Relaxed crystal structures

LiYAg2P2 (P-3m1), relaxed in r2SCAN+rVV10:
{"group": "P-3m1", "cell": {"a": 4.213, "c": 6.787}, "sites": [["Y", "1a", 0, 0, 0], ["Li", "1b", 0, 0, 0.5], ["Ag", "2d", "1/3", "2/3", 0.66], ["P", "2d", "1/3", "2/3", 0.235]]}

AgSrN (P42/mmc), relaxed in PBE:
{"group": "P4_2/mmc", "cell": {"a": 4.099, "c": 7.201}, "sites": [["Sr", "2e", 0, 0, 0.25], ["Ag", "2b", 0.5, 0.5, 0], ["N", "2c", 0, 0.5, 0]]}

SrAgP (P-6m2), relaxed in r2SCAN+rVV10:
{"group": "P-6m2", "cell": {"a": 4.347, "c": 4.263}, "sites": [["Sr", "1a", 0, 0, 0], ["Ag", "1d", "1/3", "2/3", 0.5], ["P", "1f", "2/3", "1/3", 0.5]]}

SrCaAg2P2 (P-3m1), relaxed in r2SCAN+rVV10:
{"group": "P-3m1", "cell": {"a": 4.353, "c": 7.929}, "sites": [["Ca", "1a", 0, 0, 0], ["Sr", "1b", 0, 0, 0.5], ["Ag", "2d", "1/3", "2/3", 0.2321], ["P", "2d", "1/3", "2/3", 0.76]]}

CaAgP (P63/mmc), relaxed in r2SCAN+rVV10:
{"group": "P6_3/mmc", "cell": {"a": 4.311, "c": 7.649}, "sites": [["Ca", "2a", 0, 0, 0], ["Ag", "2c", "1/3", "2/3", 0.25], ["P", "2d", "1/3", "2/3", 0.75]]}
